Relaxed structures: P6/mmm LaCu2(10-10) on Pnma La2TiO5(001)

5 cells of LaCu2(10-10) on 2 of La2TiO5(001), with [0001] along [010]; the film is strained by +2.7% and +1.8% in the plane and −2.6% along its normal. The learned potential PET-MAD placed the film on the substrate, for up to three pairs of terminations. DFT then relaxed up to 6 Å on each side of the interface, with the rest of the substrate held and the rest of the film rigid, and the same atoms of each slab alone.

The interface (40 Cu, 52 La, 80 O and 16 Ti atoms), relaxed in r2SCAN+rVV10:
188
Lattice="3.9194 0 0 0 21.9918 0 0 0 50.4" pbc="T T F"
O 2.942 2.511 7.069
O 2.942 13.507 7.069
La 0.976 3.834 7.293
La 0.976 14.83 7.293
O 2.947 8.784 7.637
O 2.947 19.78 7.637
O 2.945 5.235 7.933
O 2.945 16.231 7.933
Ti 0.974 8.959 8.064
Ti 0.974 19.955 8.064
O 0.979 10.551 8.771
O 0.979 21.547 8.771
La 2.939 1.129 8.973
La 2.939 12.125 8.973
O 0.978 2.503 9.2
O 0.978 13.499 9.2
O 0.983 7.912 9.499
O 0.983 18.908 9.499
La 2.944 6.413 9.801
La 2.944 17.408 9.801
O 0.984 5.174 10.587
O 0.984 16.17 10.587
O 2.937 2.94 10.887
Ti 0.994 3.421 10.871
O 2.937 13.936 10.887
Ti 0.994 14.417 10.871
O 2.939 10.926 11.137
O 2.939 21.922 11.137
La 0.98 9.537 11.561
La 0.98 20.533 11.561
O 2.94 8.006 11.876
O 2.94 19.002 11.876
O 0.98 3.003 12.659
O 0.98 13.999 12.659
La 2.939 1.494 12.965
La 2.939 12.49 12.965
O 0.98 0.092 13.432
O 0.98 11.088 13.432
Ti 2.939 7.625 13.724
O 0.98 8.112 13.685
Ti 2.939 18.621 13.724
O 0.98 19.108 13.685
O 2.939 5.906 14.202
O 2.939 16.902 14.202
La 0.98 4.445 14.71
La 0.98 15.441 14.71
O 2.939 3.089 14.873
O 2.939 14.085 14.873
O 2.939 8.587 15.354
O 2.939 19.583 15.354
La 0.98 9.943 15.516
La 0.98 20.939 15.516
O 2.939 0.408 16.024
O 2.939 11.404 16.024
Ti 2.939 2.127 16.502
O 0.98 2.614 16.541
Ti 2.939 13.123 16.502
O 0.98 13.61 16.541
O 0.98 5.59 16.794
O 0.98 16.586 16.794
La 2.939 6.992 17.262
La 2.939 17.988 17.262
O 0.98 8.501 17.567
O 0.98 19.497 17.567
O 2.939 2.495 18.348
O 2.939 13.491 18.348
La 0.98 4.004 18.654
La 0.98 15 18.654
O 2.939 5.406 19.121
O 2.939 16.402 19.121
O 2.939 8.382 19.374
Ti 0.98 8.868 19.413
O 2.939 19.378 19.374
Ti 0.98 19.864 19.413
O 0.98 10.588 19.891
O 0.98 21.583 19.891
La 2.939 1.053 20.399
La 2.939 12.048 20.399
O 0.98 2.409 20.561
O 0.98 13.404 20.561
O 0.98 7.906 21.043
O 0.98 18.902 21.043
La 2.939 6.551 21.205
La 2.939 17.546 21.205
O 0.98 5.09 21.713
O 0.98 16.085 21.713
O 2.939 2.884 22.23
Ti 0.98 3.371 22.191
O 2.939 13.88 22.23
Ti 0.98 14.366 22.191
O 2.939 10.904 22.483
O 2.939 21.9 22.483
La 0.98 9.502 22.951
La 0.98 20.498 22.951
O 2.939 7.993 23.256
O 2.939 18.989 23.256
O 0.981 3.017 24.04
O 0.98 14.029 24.06
La 2.941 1.492 24.289
La 2.939 12.547 24.37
O 0.981 0.134 24.751
O 0.978 11.105 24.94
O 0.972 8.026 25.046
O 0.979 19.088 25.042
Ti 3.007 7.606 25.083
Ti 2.945 18.614 25.076
O 2.941 16.897 25.582
O 2.96 5.908 25.775
La 0.985 4.204 26.162
La 0.98 15.49 26.236
O 2.945 2.867 26.401
O 2.939 14.04 26.405
O 2.934 8.694 26.623
O 2.939 19.713 26.621
La 0.98 21.028 26.842
La 0.976 9.913 27.038
Ti 2.942 1.759 28.002
O 0.983 2.023 28.198
O 0.98 5.215 28.213
La 2.936 6.706 28.23
O 2.936 11.487 28.232
Ti 2.938 13.341 28.181
O 0.98 16.851 28.184
O 0.979 13.736 28.371
O 2.942 21.939 28.52
La 2.939 18.356 28.628
O 0.977 8.097 28.655
O 0.98 19.699 28.808
La 0.98 3.704 30.152
La 0.979 15.594 30.16
La 0.979 11.815 30.345
La 0.98 21.45 30.329
La 0.978 8.006 30.981
Cu 2.938 13.955 31.354
Cu 2.938 5.736 31.534
Cu 2.94 1.432 31.635
Cu 2.938 18.784 31.625
Cu 2.938 10.004 31.839
Cu 2.938 16.473 32.501
Cu 2.938 3.549 32.707
Cu 2.939 21.032 32.659
Cu 2.937 12.158 32.869
Cu 2.937 7.78 33.063
La 0.977 14.42 33.946
La 0.977 18.749 33.882
La 0.978 1.197 34.011
La 0.977 5.528 34.058
La 0.977 10.083 34.203
Cu 2.936 16.596 35.089
Cu 2.937 20.968 35.148
Cu 2.937 3.376 35.178
Cu 2.936 12.234 35.275
Cu 2.936 7.784 35.386
Cu 2.936 1.191 36.416
Cu 2.936 5.589 36.416
Cu 2.936 9.988 36.416
Cu 2.936 14.386 36.416
Cu 2.936 18.785 36.416
La 0.977 3.39 37.638
La 0.977 7.789 37.638
La 0.977 12.187 37.638
La 0.977 16.585 37.638
La 0.977 20.984 37.638
Cu 2.936 1.191 38.859
Cu 2.936 5.59 38.859
Cu 2.936 9.988 38.859
Cu 2.936 14.386 38.859
Cu 2.936 18.785 38.859
Cu 2.934 3.389 40.021
Cu 2.934 7.788 40.021
Cu 2.934 12.186 40.021
Cu 2.934 16.584 40.021
Cu 2.934 20.983 40.021
La 0.979 1.19 41.232
La 0.979 5.588 41.232
La 0.979 9.987 41.232
La 0.979 14.385 41.232
La 0.979 18.784 41.232
Cu 2.936 3.382 42.451
Cu 2.936 7.78 42.451
Cu 2.936 12.179 42.451
Cu 2.936 16.577 42.451
Cu 2.936 20.975 42.451
Cu 2.939 1.183 43.424
Cu 2.939 5.581 43.424
Cu 2.939 9.98 43.424
Cu 2.939 14.378 43.424
Cu 2.939 18.776 43.424

The strained slab of P6/mmm LaCu2(10-10) alone (40 Cu and 20 La atoms), relaxed in r2SCAN+rVV10:
60
Lattice="3.9194 0 0 0 21.9918 0 0 0 25.92" pbc="T T F"
La 0.978 3.498 6.506
La 0.978 7.896 6.504
La 0.977 12.294 6.504
La 0.978 16.692 6.506
La 0.978 21.091 6.506
Cu 2.937 1.299 7.437
Cu 2.937 5.698 7.435
Cu 2.937 10.096 7.434
Cu 2.937 14.493 7.435
Cu 2.937 18.892 7.437
Cu 2.937 3.5 8.68
Cu 2.937 7.898 8.679
Cu 2.936 12.295 8.679
Cu 2.937 16.693 8.68
Cu 2.937 21.092 8.681
La 0.976 1.302 9.929
La 0.976 5.7 9.928
La 0.975 10.098 9.928
La 0.975 14.495 9.928
La 0.976 18.894 9.929
Cu 2.935 3.503 11.138
Cu 2.935 7.901 11.137
Cu 2.935 12.299 11.137
Cu 2.935 16.698 11.138
Cu 2.935 21.096 11.138
Cu 2.935 1.305 12.317
Cu 2.935 5.703 12.317
Cu 2.935 10.101 12.317
Cu 2.935 14.5 12.317
Cu 2.935 18.898 12.317
La 0.975 3.504 13.539
La 0.975 7.902 13.539
La 0.975 12.301 13.539
La 0.975 16.699 13.539
La 0.975 21.097 13.539
Cu 2.935 1.305 14.76
Cu 2.935 5.703 14.76
Cu 2.935 10.101 14.76
Cu 2.935 14.5 14.76
Cu 2.935 18.898 14.76
Cu 2.932 3.503 15.922
Cu 2.932 7.901 15.922
Cu 2.932 12.3 15.922
Cu 2.932 16.698 15.922
Cu 2.932 21.096 15.922
La 0.978 1.304 17.133
La 0.978 5.702 17.133
La 0.978 10.1 17.133
La 0.978 14.499 17.133
La 0.978 18.897 17.133
Cu 2.935 3.496 18.352
Cu 2.935 7.894 18.352
Cu 2.935 12.292 18.352
Cu 2.935 16.691 18.352
Cu 2.935 21.089 18.352
Cu 2.937 1.296 19.325
Cu 2.937 5.695 19.325
Cu 2.937 10.093 19.325
Cu 2.937 14.492 19.325
Cu 2.937 18.89 19.325

The interface (40 Cu, 52 La, 80 O and 16 Ti atoms), relaxed in r2SCAN+rVV10:
188
Lattice="3.9194 0 0 0 21.9918 0 0 0 50.4" pbc="T T F"
O 2.942 2.511 7.304
O 2.942 13.507 7.304
La 0.976 3.834 7.529
La 0.976 14.83 7.529
O 2.947 8.784 7.872
O 2.947 19.78 7.872
O 2.945 5.235 8.168
O 2.945 16.231 8.168
Ti 0.974 8.959 8.299
Ti 0.974 19.955 8.299
O 0.979 10.551 9.006
O 0.979 21.547 9.006
La 2.939 1.129 9.209
La 2.939 12.125 9.209
O 0.978 2.503 9.435
O 0.978 13.499 9.435
O 0.983 7.912 9.734
O 0.983 18.908 9.734
La 2.944 6.413 10.036
La 2.944 17.408 10.036
O 0.984 5.174 10.822
O 0.984 16.17 10.822
O 2.937 2.94 11.122
Ti 0.994 3.421 11.106
O 2.937 13.936 11.122
Ti 0.994 14.417 11.106
O 2.939 10.926 11.373
O 2.939 21.922 11.373
La 0.98 9.537 11.796
La 0.98 20.533 11.796
O 2.94 8.006 12.111
O 2.94 19.002 12.111
O 0.98 3.003 12.894
O 0.98 13.999 12.894
La 2.939 1.494 13.2
La 2.939 12.49 13.2
O 0.98 0.092 13.667
O 0.98 11.088 13.667
O 0.98 8.112 13.92
O 0.98 19.108 13.92
Ti 2.939 7.625 13.959
Ti 2.939 18.621 13.959
O 2.939 5.906 14.437
O 2.939 16.902 14.437
La 0.98 4.445 14.945
La 0.98 15.441 14.945
O 2.939 3.089 15.108
O 2.939 14.085 15.108
O 2.939 8.587 15.589
O 2.939 19.583 15.589
La 0.98 9.943 15.751
La 0.98 20.939 15.751
O 2.939 0.408 16.259
O 2.939 11.404 16.259
Ti 2.939 2.127 16.737
Ti 2.939 13.123 16.737
O 0.98 2.614 16.776
O 0.98 13.61 16.776
O 0.98 5.59 17.029
O 0.98 16.586 17.029
La 2.939 6.992 17.497
La 2.939 17.988 17.497
O 0.98 8.501 17.802
O 0.98 19.497 17.802
O 2.939 2.495 18.583
O 2.939 13.491 18.583
La 0.98 4.004 18.889
La 0.98 15 18.889
O 2.939 5.406 19.356
O 2.939 16.402 19.356
O 2.939 8.382 19.609
Ti 0.98 8.868 19.648
O 2.939 19.378 19.609
Ti 0.98 19.864 19.648
O 0.98 10.588 20.126
O 0.98 21.583 20.126
La 2.939 1.053 20.634
La 2.939 12.048 20.634
O 0.98 2.409 20.797
O 0.98 13.404 20.797
O 0.98 7.906 21.278
O 0.98 18.902 21.278
La 2.939 6.551 21.44
La 2.939 17.546 21.44
O 0.98 5.09 21.948
O 0.98 16.085 21.948
Ti 0.98 3.371 22.427
Ti 0.98 14.366 22.427
O 2.939 2.884 22.465
O 2.939 13.88 22.465
O 2.939 10.904 22.718
O 2.939 21.9 22.718
La 0.98 9.502 23.186
La 0.98 20.498 23.186
O 2.939 7.993 23.491
O 2.939 18.989 23.491
O 0.981 3.015 24.279
O 0.98 14.032 24.306
La 2.941 1.48 24.582
La 2.939 12.471 24.625
O 0.981 0.129 24.963
O 0.979 11.065 25.02
Ti 2.973 7.634 25.327
O 0.977 8.03 25.275
Ti 2.941 18.632 25.306
O 0.98 19.111 25.28
O 2.94 16.907 25.745
O 2.95 5.939 25.976
La 0.987 4.47 26.259
La 0.98 15.546 26.397
O 2.947 3.113 26.587
O 2.939 14.177 26.669
O 2.938 8.625 26.885
O 2.94 19.655 26.909
La 0.981 21.035 27.07
La 0.979 9.919 27.181
O 2.939 11.486 27.323
O 2.941 0.523 27.368
Ti 2.934 2.122 28.12
Ti 2.941 13.046 28.117
O 0.982 16.882 28.316
O 0.989 2.392 28.35
O 0.984 5.32 28.359
O 0.979 13.313 28.366
La 2.942 6.772 28.638
O 0.981 8.176 28.811
La 2.942 18.296 28.837
O 0.982 19.78 29.119
Cu 0.987 3.879 29.894
Cu 0.986 12.623 30.194
Cu 0.985 16.542 30.291
Cu 0.989 21.216 30.38
Cu 0.987 8.298 30.686
Cu 0.989 1.57 31.103
Cu 0.989 5.89 31.421
Cu 0.989 10.555 31.415
Cu 0.987 18.879 31.384
Cu 0.99 14.596 31.564
La 2.949 3.695 32.412
La 2.948 12.494 32.593
La 2.95 21.383 32.574
La 2.947 16.835 32.663
La 2.949 8.098 32.79
Cu 0.99 1.536 33.709
Cu 0.989 19.129 33.793
Cu 0.989 5.871 33.855
Cu 0.989 10.29 33.87
Cu 0.988 14.696 33.947
Cu 0.989 3.676 34.973
Cu 0.988 12.483 35.028
Cu 0.988 16.939 35.031
Cu 0.989 21.336 34.985
Cu 0.989 8.081 35.06
La 2.948 1.509 36.242
La 2.948 5.907 36.242
La 2.948 10.306 36.242
La 2.948 14.704 36.242
La 2.948 19.102 36.242
Cu 0.988 3.708 37.463
Cu 0.988 8.107 37.463
Cu 0.988 12.505 37.463
Cu 0.988 16.903 37.463
Cu 0.988 21.302 37.463
Cu 0.988 1.509 38.632
Cu 0.988 5.907 38.632
Cu 0.988 10.306 38.632
Cu 0.988 14.704 38.632
Cu 0.988 19.102 38.632
La 2.942 3.701 39.82
La 2.942 8.1 39.82
La 2.942 12.498 39.82
La 2.942 16.896 39.82
La 2.942 21.295 39.82
Cu 0.994 1.505 41.073
Cu 0.994 5.903 41.073
Cu 0.994 10.301 41.073
Cu 0.994 14.7 41.073
Cu 0.994 19.098 41.073
Cu 0.993 3.701 42.292
Cu 0.993 8.1 42.292
Cu 0.993 12.498 42.292
Cu 0.993 16.896 42.292
Cu 0.993 21.295 42.292
La 2.952 1.498 43.184
La 2.952 5.896 43.184
La 2.952 10.295 43.184
La 2.952 14.693 43.184
La 2.952 19.091 43.184

The strained slab of P6/mmm LaCu2(10-10) alone (40 Cu and 20 La atoms), relaxed in r2SCAN+rVV10:
60
Lattice="3.9194 0 0 0 21.9918 0 0 0 25.92" pbc="T T F"
Cu 0.994 3.739 6.578
Cu 0.991 8.138 6.574
Cu 0.992 12.537 6.574
Cu 0.992 16.933 6.574
Cu 0.991 21.331 6.575
Cu 0.993 1.538 7.557
Cu 0.993 5.939 7.556
Cu 0.991 10.338 7.556
Cu 0.992 14.735 7.558
Cu 0.992 19.132 7.557
La 2.953 3.741 8.755
La 2.951 8.14 8.752
La 2.951 12.537 8.752
La 2.952 16.936 8.752
La 2.951 21.334 8.753
Cu 0.994 1.545 9.997
Cu 0.994 5.944 9.996
Cu 0.993 10.341 9.996
Cu 0.993 14.739 9.997
Cu 0.993 19.138 9.997
Cu 0.993 8.143 11.15
Cu 0.994 3.745 11.15
Cu 0.993 12.541 11.15
Cu 0.993 16.939 11.15
Cu 0.993 21.338 11.15
La 2.952 1.546 12.381
La 2.952 5.944 12.381
La 2.952 10.343 12.381
La 2.952 14.741 12.381
La 2.952 19.139 12.381
Cu 0.992 3.745 13.603
Cu 0.992 8.143 13.603
Cu 0.992 12.542 13.603
Cu 0.992 16.94 13.603
Cu 0.992 21.339 13.603
Cu 0.992 1.546 14.771
Cu 0.992 5.944 14.771
Cu 0.992 10.343 14.771
Cu 0.992 14.741 14.771
Cu 0.992 19.139 14.771
La 2.946 3.739 15.959
La 2.946 8.137 15.959
La 2.946 12.535 15.959
La 2.946 16.933 15.959
La 2.946 21.332 15.959
Cu 0.998 1.542 17.213
Cu 0.998 5.94 17.213
Cu 0.998 10.338 17.213
Cu 0.998 14.737 17.213
Cu 0.998 19.135 17.213
Cu 0.998 3.738 18.432
Cu 0.998 8.137 18.432
Cu 0.998 12.535 18.432
Cu 0.998 16.933 18.432
Cu 0.998 21.332 18.432
La 2.956 1.535 19.323
La 2.956 5.933 19.323
La 2.956 10.332 19.323
La 2.956 14.73 19.323
La 2.956 19.128 19.323

The interface (40 Cu, 52 La, 80 O and 16 Ti atoms), relaxed in r2SCAN+rVV10:
188
Lattice="3.9194 0 0 0 21.9918 0 0 0 50.4" pbc="T T F"
O 2.942 2.511 7.074
O 2.942 13.507 7.074
La 0.976 3.834 7.298
La 0.976 14.83 7.298
O 2.947 8.784 7.641
O 2.947 19.78 7.641
O 2.945 5.235 7.937
O 2.945 16.231 7.937
Ti 0.974 8.959 8.069
Ti 0.974 19.955 8.069
O 0.979 10.551 8.776
O 0.979 21.547 8.776
La 2.939 1.129 8.978
La 2.939 12.125 8.978
O 0.978 2.503 9.204
O 0.978 13.499 9.204
O 0.983 7.912 9.504
O 0.983 18.908 9.504
La 2.944 6.413 9.806
La 2.944 17.408 9.806
O 0.984 5.174 10.591
O 0.984 16.17 10.591
O 2.937 2.94 10.892
Ti 0.994 3.421 10.875
O 2.937 13.936 10.892
Ti 0.994 14.417 10.875
O 2.939 10.926 11.142
O 2.939 21.922 11.142
La 0.98 9.537 11.566
La 0.98 20.533 11.566
O 2.94 8.006 11.881
O 2.94 19.002 11.881
O 0.98 3.003 12.664
O 0.98 13.999 12.664
La 2.939 1.494 12.97
La 2.939 12.49 12.97
O 0.98 0.092 13.437
O 0.98 11.088 13.437
Ti 2.939 7.625 13.729
O 0.98 8.112 13.69
Ti 2.939 18.621 13.729
O 0.98 19.108 13.69
O 2.939 5.906 14.207
O 2.939 16.902 14.207
La 0.98 4.445 14.715
La 0.98 15.441 14.715
O 2.939 3.089 14.877
O 2.939 14.085 14.877
O 2.939 8.587 15.359
O 2.939 19.583 15.359
La 0.98 9.943 15.521
La 0.98 20.939 15.521
O 2.939 0.408 16.029
O 2.939 11.404 16.029
Ti 2.939 2.127 16.507
O 0.98 2.614 16.546
Ti 2.939 13.123 16.507
O 0.98 13.61 16.546
O 0.98 5.59 16.799
O 0.98 16.586 16.799
La 2.939 6.992 17.267
La 2.939 17.988 17.267
O 0.98 8.501 17.572
O 0.98 19.497 17.572
O 2.939 2.495 18.353
O 2.939 13.491 18.353
La 0.98 4.004 18.658
La 0.98 15 18.658
O 2.939 5.406 19.126
O 2.939 16.402 19.126
O 2.939 8.382 19.379
Ti 0.98 8.868 19.418
O 2.939 19.378 19.379
Ti 0.98 19.864 19.418
O 0.98 10.588 19.896
O 0.98 21.583 19.896
La 2.939 1.053 20.404
La 2.939 12.048 20.404
O 0.98 2.409 20.566
O 0.98 13.404 20.566
O 0.98 7.906 21.048
O 0.98 18.902 21.048
La 2.939 6.551 21.21
La 2.939 17.546 21.21
O 0.98 5.09 21.718
O 0.98 16.085 21.718
O 2.939 2.884 22.235
Ti 0.98 3.371 22.196
O 2.939 13.88 22.235
Ti 0.98 14.366 22.196
O 2.939 10.904 22.488
O 2.939 21.9 22.488
La 0.98 9.502 22.956
La 0.98 20.498 22.956
O 2.939 7.993 23.261
O 2.939 18.989 23.261
O 0.98 13.963 24.028
O 0.981 3.017 24.073
La 2.939 12.468 24.338
La 2.941 1.448 24.393
O 0.98 0.059 24.795
O 0.978 11.101 24.825
O 0.974 8.038 25.033
Ti 3.017 7.658 25.097
Ti 2.944 18.584 25.064
O 0.978 19.099 25.065
O 2.944 16.831 25.321
O 2.959 5.989 25.84
La 0.982 15.45 25.965
La 0.99 4.417 26.162
O 2.941 14.093 26.303
O 2.949 3.086 26.458
O 2.931 8.746 26.604
O 2.936 19.452 26.796
La 0.977 20.871 26.918
O 2.939 0.311 27.018
La 0.974 10.054 27.002
O 2.933 11.5 27.612
O 0.994 16.891 27.73
Ti 2.933 1.851 27.882
Ti 2.929 13.24 27.957
O 0.987 2.018 28.12
O 0.979 13.618 28.096
O 0.98 5.472 28.207
La 2.935 6.956 28.314
La 2.958 17.778 28.457
O 0.977 8.345 28.642
O 0.935 19.946 29.421
Cu 0.957 1.266 29.947
Cu 1.005 13.833 30.05
Cu 0.971 5.135 30.178
Cu 0.968 9.165 30.348
Cu 0.991 18.192 30.675
La 2.938 20.679 30.858
La 2.931 11.57 31.478
La 2.923 2.958 31.595
La 2.932 15.939 31.719
La 2.922 7.266 31.945
Cu 0.962 0.701 32.382
Cu 0.973 13.764 32.527
Cu 0.962 5.056 32.609
Cu 0.965 9.489 32.69
Cu 0.962 18.246 32.954
Cu 0.959 20.55 33.704
Cu 0.962 2.813 33.876
Cu 0.967 11.656 33.86
Cu 0.969 15.974 33.949
Cu 0.963 7.243 33.994
La 2.921 0.595 34.976
La 2.924 13.796 35.109
La 2.922 4.988 35.164
La 2.922 9.493 35.181
La 2.922 18.304 35.165
Cu 0.963 2.845 36.348
Cu 0.963 7.244 36.348
Cu 0.963 11.642 36.348
Cu 0.963 16.04 36.348
Cu 0.963 20.439 36.348
Cu 0.963 0.646 37.517
Cu 0.963 5.044 37.517
Cu 0.963 9.443 37.517
Cu 0.963 13.841 37.517
Cu 0.963 18.239 37.517
La 2.923 2.845 38.738
La 2.923 7.244 38.738
La 2.923 11.642 38.738
La 2.923 16.04 38.738
La 2.923 20.439 38.738
Cu 0.965 0.648 39.974
Cu 0.965 5.046 39.974
Cu 0.965 9.445 39.974
Cu 0.965 13.843 39.974
Cu 0.965 18.241 39.974
Cu 0.964 2.845 41.082
Cu 0.964 7.244 41.082
Cu 0.964 11.642 41.082
Cu 0.964 16.041 41.082
Cu 0.964 20.439 41.082
La 2.916 0.637 42.324
La 2.916 5.035 42.324
La 2.916 9.434 42.324
La 2.916 13.832 42.324
La 2.916 18.23 42.324
Cu 0.953 2.832 43.428
Cu 0.953 7.231 43.428
Cu 0.953 11.629 43.428
Cu 0.953 16.027 43.428
Cu 0.953 20.426 43.428

The strained slab of P6/mmm LaCu2(10-10) alone (40 Cu and 20 La atoms), relaxed in r2SCAN+rVV10:
60
Lattice="3.9194 0 0 0 21.9918 0 0 0 26.88" pbc="T T F"
Cu 0.945 0.593 6.903
Cu 0.947 4.989 6.902
Cu 0.951 9.389 6.901
Cu 0.951 13.789 6.901
Cu 0.947 18.19 6.901
La 2.905 2.794 8.068
La 2.911 7.193 8.066
La 2.912 11.591 8.064
La 2.909 15.99 8.064
La 2.906 20.388 8.066
Cu 0.948 0.596 9.258
Cu 0.95 4.995 9.257
Cu 0.954 9.394 9.255
Cu 0.954 13.791 9.255
Cu 0.951 18.189 9.255
Cu 0.95 2.796 10.383
Cu 0.954 7.195 10.382
Cu 0.956 11.593 10.382
Cu 0.954 15.991 10.382
Cu 0.951 20.388 10.383
La 2.915 4.997 11.65
La 2.917 9.396 11.649
La 2.918 13.793 11.649
La 2.916 18.191 11.649
La 2.915 0.598 11.651
Cu 0.961 2.8 12.848
Cu 0.961 7.199 12.848
Cu 0.961 11.597 12.848
Cu 0.961 15.995 12.848
Cu 0.961 20.394 12.848
Cu 0.961 0.601 14.016
Cu 0.961 4.999 14.016
Cu 0.961 9.398 14.016
Cu 0.961 13.796 14.016
Cu 0.961 18.194 14.016
La 2.921 2.8 15.238
La 2.921 7.198 15.238
La 2.921 11.597 15.238
La 2.921 15.995 15.238
La 2.921 20.393 15.238
Cu 0.963 0.603 16.474
Cu 0.963 5.001 16.474
Cu 0.963 9.399 16.474
Cu 0.963 13.798 16.474
Cu 0.963 18.196 16.474
Cu 0.962 2.8 17.581
Cu 0.962 7.199 17.581
Cu 0.962 11.597 17.581
Cu 0.962 15.995 17.581
Cu 0.962 20.394 17.581
La 2.914 0.592 18.824
La 2.914 4.99 18.824
La 2.914 9.389 18.824
La 2.914 13.787 18.824
La 2.914 18.185 18.824
Cu 0.951 2.787 19.928
Cu 0.951 7.185 19.928
Cu 0.951 11.584 19.928
Cu 0.951 15.982 19.928
Cu 0.951 20.381 19.928
